Relaxed structures: In0.25Ga0.75As0.1875Sb0.8125/In0.25Ga0.75Sb on GaSb(001)

Each layer is strained to the substrate's lattice, and an alloy is one quasirandom cell.

A superlattice of the two layers (As4Ga34In14Sb44), relaxed in r2SCAN:
96
Lattice="8.6394 0 0 0 8.6394 0 0 0 37.373" pbc="T T T"
Ga 8.591 4.359 0.731
Ga 4.366 4.336 0.814
In 0.082 8.612 0.788
Ga 4.257 8.599 0.825
Sb 2.138 4.403 2.221
Sb 6.504 4.393 2.348
As 2.252 8.546 2.292
Sb 6.411 8.574 2.338
In 2.16 2.083 3.792
Ga 2.183 6.554 3.775
Ga 6.483 6.507 3.908
In 6.503 2.144 3.99
Sb 0.037 6.518 5.369
Sb 4.305 6.501 5.376
Sb 0.074 2.124 5.642
Sb 4.267 2.132 5.588
Ga 4.318 4.374 6.924
Ga 0.007 4.406 6.976
Ga 4.241 8.576 7.031
Ga 0.099 8.546 7.077
Sb 2.195 4.444 8.429
As 2.19 8.501 8.435
Sb 6.445 4.361 8.495
Sb 6.468 8.608 8.504
In 2.174 2.065 9.877
Ga 6.454 2.154 9.993
Ga 2.263 6.566 9.967
Ga 6.359 6.5 10.069
Sb 0.027 6.457 11.39
Sb 8.586 2.209 11.526
As 4.276 6.538 11.452
Sb 4.362 2.123 11.585
Ga 4.296 4.479 12.847
Ga 0.024 4.389 12.977
Ga 4.257 8.495 13.025
In 0.093 8.592 13.148
Sb 6.437 4.467 14.393
Sb 2.211 4.42 14.452
As 2.306 8.516 14.577
Sb 6.366 8.517 14.598
In 2.262 2.093 16.025
In 6.403 2.235 16.04
Ga 6.447 6.424 16.135
Ga 2.227 6.526 16.059
Sb 0.018 6.417 17.548
Sb 0.005 2.249 17.644
Sb 4.333 6.458 17.699
Sb 4.339 2.164 17.863
Ga 8.628 4.357 19.199
In 8.589 8.627 19.226
Ga 4.325 4.355 19.304
Ga 4.381 8.59 19.276
Sb 2.128 4.348 20.721
Sb 6.5 4.332 20.83
Sb 2.242 8.619 20.763
Sb 6.411 8.633 20.949
In 2.158 2.173 22.428
Ga 6.464 2.191 22.433
Ga 6.471 6.452 22.42
In 2.153 6.473 22.481
Sb 4.398 2.174 24.068
Sb 8.546 2.159 24.06
Sb 4.428 6.465 24.055
Sb 8.517 6.478 24.056
Ga 4.364 4.33 25.571
Ga 8.585 4.328 25.577
Ga 4.371 8.627 25.567
Ga 8.582 8.629 25.577
Sb 2.167 4.396 27.017
Sb 2.157 8.55 27.031
Sb 6.461 4.316 27.144
Sb 6.475 0.001 27.162
In 2.17 2.163 28.665
Ga 6.456 2.169 28.658
Ga 2.177 6.459 28.652
Ga 6.464 6.467 28.658
Sb 8.524 2.24 30.235
Sb 8.623 6.399 30.152
Sb 4.339 6.484 30.216
Sb 4.423 2.144 30.295
Ga 4.38 4.33 31.756
Ga 8.55 4.338 31.794
Ga 4.383 8.618 31.797
In 8.582 8.618 31.821
Sb 2.165 4.302 33.152
Sb 2.263 0.014 33.313
Sb 6.437 4.333 33.428
Sb 6.381 8.627 33.518
In 2.203 6.417 34.917
In 2.201 2.222 34.973
Ga 6.421 2.176 35.015
Ga 6.417 6.461 35.01
Sb 8.569 6.409 36.49
Sb 8.56 2.242 36.553
Sb 4.369 6.456 36.647
Sb 4.38 2.161 36.7
